Relaxed structures from a DFT study of an O dangling bond (backed by one Si) near the interface of SiO2 on Si(111) (model 2)

They can include metastable forms and reference structures, such as a clean host or a free molecule. Learned potentials proposed many of the starting structures, and made any amorphous part.

A periodic cell (H7O168Si366, charge -1), relaxed in HSE06:
541
Lattice="11.5491 13.3358 0 -11.5491 13.3358 0 0.6041 -0.0856 30.1759" pbc="T T T"
Si -1.692 16.641 0.704
Si 2.182 3.253 0.814
Si -7.436 13.335 0.76
Si 4.103 13.336 0.768
Si 2.169 16.576 0.813
Si 4.003 6.66 0.859
Si 0.193 6.866 0.924
Si -5.575 9.895 0.861
Si 5.969 9.903 0.873
Si -11.504 13.348 0.875
Si 0.052 13.372 0.881
Si 3.997 19.992 0.857
Si 0.168 20.186 0.914
Si -1.717 3.324 0.954
Si -3.688 6.617 1.029
Si 2.009 9.972 1.006
Si -5.512 16.627 0.991
Si 6.024 16.632 1.013
Si -3.678 19.953 1.03
Si 2.003 23.303 0.999
Si -1.606 9.944 1.087
Si -1.61 23.264 1.085
Si -3.725 13.367 1.163
Si 7.828 13.352 1.167
Si -9.458 12.265 1.488
Si 2.082 12.268 1.499
Si 2.06 18.86 1.538
Si 2.069 5.53 1.553
Si -7.544 8.873 1.642
Si 0.194 15.578 1.65
Si -1.694 18.86 1.598
Si 0.223 2.217 1.658
Si -1.689 5.58 1.654
Si -3.627 8.861 1.712
Si 4.003 8.874 1.652
Si -5.631 12.132 1.707
Si 5.91 12.138 1.714
Si -7.46 15.52 1.678
Si 4.076 15.518 1.687
Si -5.63 18.863 1.706
Si 5.912 18.868 1.721
Si -3.635 22.191 1.712
Si -1.769 12.194 1.772
Si 9.779 12.178 1.777
Si -3.567 15.61 1.802
Si 7.933 15.584 1.869
Si 0.221 8.895 2.09
Si 0.222 22.218 2.082
Si -9.449 12.229 3.92
Si 2.103 12.231 3.927
Si 2.09 18.855 3.95
Si 0.205 2.204 4.029
Si -1.716 5.55 4.031
Si 2.096 5.522 3.962
Si -7.525 8.875 4.018
Si 4.028 8.875 4.026
Si -7.503 15.517 4.036
Si 0.21 15.538 4.013
Si 4.042 15.517 4.044
Si -1.713 18.875 3.983
Si -3.655 8.88 4.07
Si -5.628 12.171 4.058
Si -1.75 12.203 4.107
Si 5.923 12.171 4.065
Si 9.799 12.196 4.113
Si -3.645 15.562 4.12
Si -5.614 18.874 4.053
Si 5.93 18.878 4.067
Si -3.652 22.213 4.068
Si 7.895 15.559 4.179
Si 0.196 22.201 4.343
Si 0.199 8.871 4.351
Si 0.194 4.423 4.819
Si -5.599 7.772 4.827
Si 5.954 7.766 4.824
Si -7.563 11.097 4.811
Si 3.985 11.097 4.816
Si -9.43 14.413 4.814
Si -5.58 14.411 4.829
Si 2.113 14.415 4.821
Si -7.535 17.751 4.809
Si -3.652 17.798 4.832
Si 0.188 17.755 4.808
Si 4.005 17.753 4.81
Si -3.662 4.469 4.856
Si -1.767 7.74 4.91
Si 2.155 7.714 4.87
Si -3.683 11.094 4.854
Si 7.864 11.088 4.859
Si 0.208 11.15 4.876
Si -1.714 14.439 4.851
Si 5.954 14.405 4.851
Si 9.836 14.429 4.866
Si 2.153 21.046 4.862
Si -1.766 21.057 4.895
Si 0.21 24.479 4.874
Si -3.665 4.449 7.207
Si 0.195 4.416 7.181
Si -1.761 7.744 7.248
Si 2.138 7.733 7.213
Si -5.599 7.768 7.189
Si 5.953 7.765 7.186
Si -7.535 11.097 7.173
Si -3.673 11.093 7.198
Si 0.2 11.127 7.218
Si 4.016 11.097 7.178
Si 7.877 11.091 7.201
Si -9.433 14.408 7.182
Si -5.593 14.411 7.184
Si -1.727 14.425 7.202
Si 2.117 14.407 7.186
Si 5.953 14.409 7.201
Si 9.824 14.422 7.216
Si -7.525 17.754 7.175
Si -3.662 17.782 7.187
Si 0.194 17.752 7.17
Si 4.021 17.755 7.177
Si -1.76 21.075 7.234
Si 2.137 21.067 7.207
Si 0.2 24.46 7.216
Si -5.587 16.643 7.946
Si -1.738 3.316 7.969
Si 2.115 3.293 7.969
Si 0.193 6.636 7.97
Si 4.05 6.634 7.993
Si -3.693 6.656 8.018
Si -5.603 9.993 7.964
Si -1.735 9.993 7.966
Si 2.111 9.975 7.966
Si 5.946 9.989 7.965
Si -11.353 13.325 8.018
Si -7.51 13.308 7.993
Si -3.664 13.314 7.976
Si 0.192 13.33 8.016
Si 4.034 13.306 8.004
Si 7.884 13.311 7.983
Si 2.11 16.629 7.969
Si 5.956 16.644 7.954
Si -1.738 16.652 7.962
Si -3.689 19.986 8.01
Si 0.193 19.97 7.966
Si 4.047 19.971 7.993
Si -1.734 23.322 7.961
Si 2.111 23.309 7.963
Si -1.738 3.304 10.322
Si 2.119 3.283 10.328
Si 0.193 6.636 10.32
Si 4.033 6.65 10.341
Si -5.588 9.994 10.319
Si -1.734 9.99 10.32
Si 2.116 9.987 10.312
Si 5.962 9.992 10.32
Si -3.672 13.305 10.333
Si 7.878 13.303 10.338
Si -5.585 16.639 10.308
Si -1.738 16.64 10.316
Si 2.118 16.619 10.328
Si 5.962 16.639 10.315
Si 0.193 19.972 10.315
Si 4.031 19.987 10.341
Si -1.733 23.323 10.316
Si 2.116 23.322 10.309
Si -3.691 6.652 10.362
Si -7.503 13.306 10.36
Si 0.185 13.312 10.362
Si 4.045 13.304 10.368
Si 11.736 13.311 10.364
Si -3.689 19.985 10.355
Si 0.183 2.194 11.126
Si -1.746 5.533 11.075
Si 2.114 5.506 11.091
Si -7.51 8.895 11.1
Si -3.661 8.889 11.108
Si 0.196 8.871 11.079
Si 4.04 8.895 11.101
Si 7.889 8.886 11.105
Si -9.434 12.197 11.13
Si -1.751 12.205 11.132
Si 2.112 12.198 11.133
Si 9.799 12.202 11.131
Si -7.492 15.533 11.137
Si -3.661 15.525 11.107
Si 0.181 15.531 11.126
Si 4.054 15.533 11.141
Si 7.887 15.524 11.109
Si 2.113 18.842 11.091
Si -5.615 18.852 11.112
Si -1.745 18.868 11.073
Si 5.931 18.854 11.116
Si 0.197 22.205 11.078
Si -5.581 12.193 11.166
Si 5.968 12.19 11.17
Si -1.754 5.529 13.411
Si 2.107 5.49 13.436
Si 0.213 8.873 13.421
Si 4.043 8.925 13.448
Si 2.107 18.826 13.436
Si -1.753 18.865 13.408
Si 0.213 22.208 13.42
Si 4.042 22.262 13.448
Si 0.179 2.182 13.478
Si -3.648 8.883 13.461
Si 7.903 8.882 13.458
Si -9.441 12.205 13.485
Si -5.573 12.179 13.547
Si -1.764 12.204 13.492
Si 2.106 12.204 13.489
Si 9.786 12.202 13.491
Si -7.472 15.532 13.507
Si -3.654 15.519 13.465
Si 0.179 15.518 13.479
Si 4.075 15.532 13.51
Si 7.894 15.518 13.467
Si -5.643 18.854 13.454
Si 5.904 18.855 13.457
Si 5.977 12.178 13.55
Si 2.151 7.728 14.133
Si 2.15 21.064 14.134
Si 0.153 4.409 14.199
Si -5.599 7.765 14.159
Si -1.706 7.753 14.169
Si 5.952 7.764 14.156
Si 0.164 11.092 14.235
Si -9.416 14.435 14.236
Si 2.132 14.434 14.239
Si 0.153 17.745 14.2
Si -3.693 17.764 14.16
Si 7.855 17.763 14.16
Si -1.705 21.087 14.169
Si 0.166 24.428 14.232
Si 4.003 4.409 14.334
Si -5.546 14.403 14.321
Si -1.741 14.42 14.316
Si 6.001 14.402 14.322
Si 9.808 14.419 14.314
Si 4.002 17.744 14.337
Si -7.535 11.136 14.357
Si -3.639 11.065 14.366
Si 4.013 11.135 14.358
Si 7.911 11.064 14.366
Si 2.203 7.695 16.447
Si 2.203 21.031 16.448
Si 0.111 4.4 16.534
Si -1.636 7.723 16.496
Si -5.587 7.786 16.478
Si 5.965 7.784 16.476
Si 0.111 17.735 16.535
Si -3.741 17.793 16.478
Si 7.806 17.792 16.477
Si -1.635 21.058 16.496
Si 0.154 11.082 16.582
Si -9.402 14.447 16.582
Si 2.147 14.446 16.586
Si 0.156 24.419 16.578
Si 3.975 4.387 16.732
Si -5.477 14.395 16.697
Si -1.747 14.417 16.703
Si 6.071 14.394 16.698
Si 9.801 14.417 16.701
Si 3.973 17.723 16.735
Si -3.597 10.999 16.761
Si 7.953 10.998 16.762
Si -7.556 11.185 16.76
Si 3.994 11.182 16.761
Si -3.632 6.696 17.166
Si 2.044 9.885 17.245
Si -3.63 20.032 17.17
Si 2.044 23.222 17.245
Si -1.877 3.377 17.347
Si 0.299 6.605 17.255
Si -5.63 9.972 17.347
Si 5.92 9.968 17.348
Si -1.877 16.712 17.349
Si 0.3 19.94 17.258
Si 1.957 3.295 17.423
Si 4.119 6.656 17.387
Si 0.245 13.324 17.358
Si 11.794 13.325 17.355
Si -5.578 16.648 17.385
Si 1.956 16.63 17.427
Si 5.97 16.647 17.386
Si 4.117 19.992 17.392
Si -1.637 9.836 17.505
Si -7.464 13.501 17.542
Si 4.085 13.497 17.545
Si -1.634 23.173 17.501
Si -3.591 13.202 17.593
Si 7.958 13.202 17.592
O -3.65 6.774 18.798
O 1.699 9.522 18.828
O -3.65 20.113 18.802
O 1.698 22.861 18.827
H -5.463 16.71 18.87
H 6.087 16.709 18.871
O 0.355 0.058 18.999
O 1.632 3.228 19.043
O -2.154 3.615 18.963
O 4.249 6.822 19.03
O 0.357 13.391 19.002
O 1.63 16.564 19.046
O -2.156 16.95 18.964
O 4.245 20.155 19.035
O -7.374 13.999 19.131
O 4.177 13.988 19.135
Si 0.551 6.662 19.581
Si -5.97 9.768 19.633
Si 5.582 9.764 19.635
Si 0.549 19.998 19.585
Si -1.378 9.115 19.799
Si -1.373 22.456 19.795
O -7.548 9.821 19.971
O 4.003 9.817 19.972
O -9.408 11.727 19.98
O 2.144 11.723 19.982
Si -3.291 13.275 19.985
Si 8.257 13.276 19.984
Si -3.945 7.6 20.132
O -0.56 7.735 20.052
Si 2.43 10.141 20.136
O -2.471 14.634 20.133
O 9.075 14.636 20.136
Si -3.936 20.941 20.137
O -0.562 21.073 20.051
Si 2.428 23.48 20.135
O 0.306 5.188 20.234
O 1.977 7.161 20.184
O -5.359 8.367 20.159
O 6.194 8.365 20.167
O 0.305 18.524 20.235
O 1.974 20.5 20.189
Si -10.365 12.978 20.314
Si 1.186 12.974 20.317
O -2.862 22.131 20.345
Si -2.035 2.815 20.36
Si 0.824 3.651 20.382
O -2.864 8.78 20.354
O 6.286 10.971 20.447
Si -2.037 16.15 20.362
Si 0.822 16.987 20.387
Si 3.498 6.697 20.454
O -5.264 10.97 20.451
Si 3.493 20.032 20.459
O -0.468 2.76 20.73
O -2.417 12.118 20.728
O 9.134 12.119 20.724
Si -7.733 14.024 20.72
Si 3.818 14.018 20.724
O -0.471 16.097 20.731
O -0.688 10.226 20.756
O -0.681 23.568 20.751
O 3.55 5.142 20.878
O -4.659 13.414 20.862
O 6.891 13.413 20.862
O -9.344 14.103 20.85
O 2.207 14.097 20.855
O 3.545 18.479 20.886
O -3.96 6.458 21.252
O -7.145 12.646 21.328
O 4.409 12.643 21.34
O -3.93 19.806 21.262
H 1.94 9.625 21.407
Si -5.596 12.216 21.415
Si 5.958 12.213 21.418
H 1.939 22.965 21.407
Si -1.111 11.586 21.521
Si 10.44 11.589 21.517
O 0.109 12.638 21.455
O -2.986 16.769 21.504
O 8.572 16.773 21.507
O 0.108 25.981 21.454
O 1.803 3.415 21.645
O -7.09 15.198 21.629
O 4.462 15.196 21.628
O 1.802 16.748 21.647
O 4.083 7.483 21.738
O 4.081 20.82 21.742
Si 2.831 4.522 22.187
Si 2.825 17.857 22.196
O 1.865 5.666 22.845
Si -3.971 6.46 22.853
O 1.862 18.998 22.857
Si -3.955 19.797 22.864
O -6.476 9.489 23.025
O 5.083 9.489 23.02
O -5.313 11.869 22.955
O 6.256 11.861 22.954
O -5.062 16.042 23.049
O 6.488 16.043 23.044
Si -3.622 16.786 22.996
Si 7.924 16.789 22.992
Si 4.824 7.895 23.107
O -1.312 11.295 23.086
O 10.239 11.299 23.082
Si -6.674 15.869 23.057
Si 4.874 15.866 23.056
O -7.558 17.248 23.134
O 3.992 17.244 23.136
Si 4.814 21.231 23.115
O -2.636 7.23 23.299
O 6.23 7.156 23.349
O -2.628 20.565 23.333
O -5.325 7.158 23.355
O -3.931 18.302 23.422
O 7.62 18.305 23.425
O -0.518 4.55 23.657
O -0.516 17.884 23.673
Si 0.666 5.637 23.929
Si -5.652 10.592 23.874
Si 5.908 10.586 23.875
O -2.51 16.191 24.024
O 9.036 16.198 24.03
Si 0.667 18.968 23.951
O -0.112 7.066 24.131
O -0.101 20.403 24.15
O 7.325 9.949 24.293
O -4.228 9.963 24.281
O 3.927 7.542 24.412
O -7.056 15.039 24.392
O 4.506 15.035 24.392
O 3.923 20.875 24.421
Si -1.101 3.388 24.649
Si -1.661 7.402 24.559
Si -0.856 11.573 24.617
Si -1.652 20.713 24.601
Si -0.859 24.905 24.613
O 0.022 2.241 24.713
O 0.024 15.571 24.701
Si -1.103 16.719 24.664
O -0.183 13.026 24.774
O 11.357 13.029 24.78
O -1.957 8.871 25.134
O -6.574 11.045 25.112
O 4.98 11.048 25.106
O 0.247 10.506 25.154
O -1.963 22.183 25.184
O 0.249 23.845 25.15
O 1.44 5.12 25.251
O -9.31 14.145 25.286
O 2.244 14.146 25.272
O 1.455 18.447 25.263
Si 0.623 0.934 25.435
Si -3.097 9.981 25.42
Si 8.453 9.97 25.438
Si 0.627 14.272 25.431
O -2.249 11.369 25.453
O 9.302 11.359 25.452
O -2.116 6.392 25.731
O -2.081 19.678 25.745
Si -7.857 14.718 25.766
Si 3.692 14.717 25.761
Si 3.899 7.54 26.032
Si 3.892 20.867 26.042
O -1.324 3.98 26.158
O 2.576 10.804 26.242
O -1.33 17.281 26.17
O 2.574 24.141 26.245
Si -7.398 10.539 26.413
Si 4.154 10.545 26.407
O 2.398 7.189 26.517
O 2.397 20.511 26.534
O -7.187 8.959 26.61
O 4.37 8.965 26.603
Si 1.018 10.556 26.58
Si 1.018 23.885 26.577
Si 1.58 5.812 26.699
O 4.887 6.451 26.683
O -6.943 13.716 26.655
O 4.604 13.716 26.656
O -8.108 16.01 26.707
O 3.449 16.009 26.702
Si 1.58 19.127 26.72
O 4.901 19.786 26.683
Si -1.383 5.46 26.816
O -3.953 9.727 26.771
O 7.585 9.766 26.789
Si -1.385 18.74 26.873
O 0.327 1.017 27.021
O 0.347 14.347 27.015
O 0.068 6.053 27.185
O 0.076 19.342 27.215
O 0.444 11.779 27.441
O 0.446 25.112 27.443
O 0.764 9.208 27.455
O 0.759 22.542 27.45
O -4.586 12.785 27.585
O 6.957 12.811 27.606
O 2.343 4.836 27.707
O -6.806 11.338 27.678
O 4.746 11.341 27.674
O -1.816 13.104 27.698
O 9.723 13.109 27.69
O 2.381 18.175 27.721
Si -6.209 12.839 27.809
Si 5.33 12.845 27.816
Si 11.323 13.152 27.945
Si 3.413 3.659 27.979
Si -0.216 13.165 27.952
Si 3.428 16.982 27.983
Si 5.3 5.903 28.147
Si 5.317 19.219 28.137
O -2.204 5.525 28.205
O 4.906 17.648 28.169
O -6.668 17.668 28.174
O -2.231 18.93 28.211
O -4.655 6.113 28.302
O -4.687 19.499 28.329
Si -3.67 9.599 28.357
Si 7.857 9.626 28.376
Si -3.171 12.568 28.38
Si 8.371 12.584 28.393
O -2.902 8.163 28.493
O -2.927 21.54 28.525
O -2.907 10.985 28.727
O 8.626 11.011 28.76
Si -3.234 6.604 28.895
Si -3.246 19.967 28.906
H -1.704 3.785 29.035
Si 0.799 8.959 29.054
Si 0.796 22.292 29.05
O -6.599 13.362 29.294
O 4.939 13.363 29.301
O -1.082 16.437 29.335
O 2.942 2.948 29.35
O 4.543 6.645 29.376
O -4.938 9.577 29.376
O 6.58 9.618 29.386
O 2.975 16.264 29.354
O 4.588 19.972 29.373
O -1.159 3.131 29.485
O 0.793 7.388 29.534
O 0.288 13.343 29.459
O 11.804 13.373 29.457
O 0.795 20.727 29.529
O 2.179 9.648 29.593
O 2.176 22.989 29.584
O -0.516 9.689 29.683
O -3.323 13.416 29.722
O 8.26 13.462 29.727
H -4.843 16.514 29.682
H 6.745 16.512 29.706
O -0.516 23.031 29.68
